Relaxed crystal structures

Li2PbHgTe4 (I-42m), relaxed in r2SCAN+rVV10:
{"group": "I-42m", "cell": {"a": 6.447, "c": 12.688}, "sites": [["Hg", "2a", 0, 0, 0], ["Pb", "2b", 0, 0, 0.5], ["Li", "4d", 0, 0.5, 0.25], ["Te", "8i", 0.2484, 0.2484, 0.1353]]}

Li10PbHg5Sn4Te20 (I-4), relaxed in r2SCAN+rVV10:
{"group": "I-4", "cell": {"a": 14.264, "c": 12.737}, "sites": [["Pb", "2a", 0, 0, 0], ["Sn", "8g", 0.3987, 0.7994, -0.0001], ["Hg", "2b", 0, 0, 0.5], ["Hg", "8g", 0.401, 0.8015, 0.4968], ["Li", "2c", 0, 0.5, 0.25], ["Li", "2d", 0, 0.5, 0.75], ["Li", "8g", 0.3983, 0.2994, 0.2494], ["Li", "8g", 0.4002, 0.2981, 0.7513], ["Te", "8g", 0.151, 0.0504, 0.1372], ["Te", "8g", 0.5443, 0.8484, 0.1323], ["Te", "8g", 0.2515, 0.7504, 0.13], ["Te", "8g", 0.4487, 0.6533, 0.8685], ["Te", "8g", 0.3514, 0.9468, 0.8692]]}

Li2PbHgTe4 (I-42m), relaxed in r2SCANh:
{"group": "I-42m", "cell": {"a": 6.444, "c": 12.911}, "sites": [["Hg", "2a", 0, 0, 0], ["Pb", "2b", 0, 0, 0.5], ["Li", "4d", 0, 0.5, 0.25], ["Te", "8i", 0.2495, 0.2495, 0.133]]}

K2PbHgTe4 (I-42m), relaxed in r2SCAN+rVV10:
{"group": "I-42m", "cell": {"a": 8.608, "c": 7.327}, "sites": [["Hg", "2a", 0, 0, 0], ["Pb", "2b", 0, 0, 0.5], ["K", "4c", 0, 0.5, 0], ["Te", "8i", 0.1834, 0.1834, 0.2509]]}

Li3SbTe4 (I-42m), relaxed in r2SCAN+rVV10:
{"group": "I-42m", "cell": {"a": 6.464, "c": 12.12}, "sites": [["Sb", "2a", 0, 0, 0], ["Li", "2b", 0, 0, 0.5], ["Li", "4d", 0, 0.5, 0.25], ["Te", "8i", 0.2434, 0.2434, 0.1315]]}

Li11Hg4Sn4SbTe20 (I-4), relaxed in r2SCAN+rVV10:
{"group": "I-4", "cell": {"a": 14.245, "c": 12.651}, "sites": [["Sb", "2a", 0, 0, 0], ["Sn", "8g", 0.4015, 0.7967, -0.0024], ["Li", "2b", 0, 0, 0.5], ["Hg", "8g", 0.3951, 0.8081, 0.5067], ["Li", "2c", 0, 0.5, 0.25], ["Li", "2d", 0, 0.5, 0.75], ["Li", "8g", 0.3981, 0.305, 0.2485], ["Li", "8g", 0.4044, 0.299, 0.7516], ["Te", "8g", 0.148, 0.0505, 0.1285], ["Te", "8g", 0.5456, 0.847, 0.1348], ["Te", "8g", 0.2561, 0.7521, 0.1347], ["Te", "8g", 0.4509, 0.6498, 0.872], ["Te", "8g", 0.3517, 0.9462, 0.8691]]}

K2HgSnTe4 (I-42m), relaxed in r2SCAN+rVV10:
{"group": "I-42m", "cell": {"a": 8.575, "c": 7.343}, "sites": [["Hg", "2a", 0, 0, 0], ["Sn", "2b", 0, 0, 0.5], ["K", "4c", 0, 0.5, 0], ["Te", "8i", 0.1781, 0.1781, 0.2616]]}

Li10PbHg5Sn4Te20 (I222), relaxed in r2SCAN+rVV10:
{"group": "I222", "cell": {"a": 6.379, "b": 31.899, "c": 12.735}, "sites": [["Pb", "2a", 0, 0, 0], ["Sn", "4g", 0, 0.2005, 0], ["Sn", "4g", 0, 0.4, 0], ["Hg", "2c", 0, 0, 0.5], ["Hg", "4h", 0.5, 0.1006, 0], ["Hg", "4h", 0.5, 0.3, 0], ["Li", "8k", -0.0017, 0.1007, 0.2505], ["Li", "8k", -0.0009, 0.2999, 0.2503], ["Li", "4j", 0, 0.5, 0.2483], ["Te", "8k", 0.2521, 0.0507, 0.1359], ["Te", "8k", 0.2442, 0.2492, 0.1318], ["Te", "8k", 0.7562, 0.1518, 0.1314], ["Te", "8k", 0.245, 0.4487, 0.1313], ["Te", "8k", 0.7563, 0.351, 0.1314]]}

Li8PbHg4Sn3Te16 (P-4m2), no spin, relaxed in r2SCAN+rVV10:
{"group": "P-4m2", "cell": {"a": 9.026, "c": 12.737}, "sites": [["Pb", "1a", 0, 0, 0], ["Sn", "1b", 0.5, 0.5, 0], ["Sn", "2g", 0, 0.5, 0.5006], ["Hg", "1d", 0, 0, 0.5], ["Hg", "1c", 0.5, 0.5, 0.5], ["Hg", "2g", 0, 0.5, -0.0045], ["Li", "8l", 0.2498, 0.2534, 0.2508], ["Te", "4j", 0.2497, 0, 0.1379], ["Te", "4k", 0.2539, 0.5, 0.1297], ["Te", "4j", 0.2562, 0, 0.631], ["Te", "4k", 0.2447, 0.5, 0.6317]]}

Li8PbHg4Sn3Te16 (P-4m2), relaxed in r2SCAN+rVV10:
{"group": "P-4m2", "cell": {"a": 9.026, "c": 12.737}, "sites": [["Pb", "1a", 0, 0, 0], ["Sn", "1b", 0.5, 0.5, 0], ["Sn", "2g", 0, 0.5, 0.5007], ["Hg", "1d", 0, 0, 0.5], ["Hg", "1c", 0.5, 0.5, 0.5], ["Hg", "2g", 0, 0.5, -0.0048], ["Li", "8l", 0.2497, 0.2536, 0.2507], ["Te", "4j", 0.2496, 0, 0.138], ["Te", "4k", 0.2538, 0.5, 0.1295], ["Te", "4j", 0.2562, 0, 0.6309], ["Te", "4k", 0.2448, 0.5, 0.6318]]}

Li8PbHg4Sn3Te16 (P-4), relaxed in r2SCAN+rVV10:
{"group": "P-4", "cell": {"a": 9.103, "c": 12.654}, "sites": [["Pb", "1a", 0, 0, 0], ["Sn", "1c", 0.5, 0.5, 0], ["Sn", "2g", 0, 0.5, 0.499], ["Li", "1b", 0, 0, 0.5], ["Li", "1d", 0.5, 0.5, 0.5], ["Li", "2g", 0, 0.5, 0.0015], ["Hg", "4h", 0.2522, 0.2489, 0.2504], ["Li", "4h", 0.2498, 0.7474, 0.2518], ["Te", "4h", 0.2579, 0.9906, 0.129], ["Te", "4h", 0.7491, 0.4936, 0.1252], ["Te", "4h", 0.7499, 0.9938, 0.6251], ["Te", "4h", 0.2499, 0.4918, 0.6231]]}

Li8PbHg4Sn3Te16 (Pm), relaxed in r2SCAN+rVV10:
{"group": "Pm", "cell": {"a": 15.567, "b": 9.004, "c": 7.448, "beta": 89.85}, "sites": [["Pb", "1a", 0.0805, 0, 0.5033], ["Sn", "1a", 0.5827, 0, 0.5], ["Sn", "1b", 0.4178, 0.5, 0], ["Sn", "1b", 0.9171, 0.5, -0.0008], ["Hg", "1a", 0.4244, 0, 0.0002], ["Hg", "1a", 0.924, 0, 0.0036], ["Hg", "1b", 0.078, 0.5, 0.4949], ["Hg", "1b", 0.5754, 0.5, 0.4991], ["Li", "2c", 0.1637, 0.2561, 0.0052], ["Li", "2c", 0.6638, 0.2521, 0.0038], ["Li", "2c", 0.338, 0.2477, 0.5074], ["Li", "2c", 0.835, 0.2519, 0.5059], ["Te", "1a", 0.4157, 0, 0.3816], ["Te", "1a", 0.9076, 0, 0.3819], ["Te", "1b", 0.0836, 0.5, 0.8772], ["Te", "1b", 0.585, 0.5, 0.8805], ["Te", "1a", 0.0945, 0, 0.8863], ["Te", "1a", 0.594, 0, 0.8708], ["Te", "1b", 0.406, 0.5, 0.371], ["Te", "1b", 0.9078, 0.5, 0.3702], ["Te", "2c", 0.1736, 0.2512, 0.3717], ["Te", "2c", 0.6696, 0.2468, 0.3722], ["Te", "2c", 0.3304, 0.2535, 0.8746], ["Te", "2c", 0.83, 0.2532, 0.8735]]}
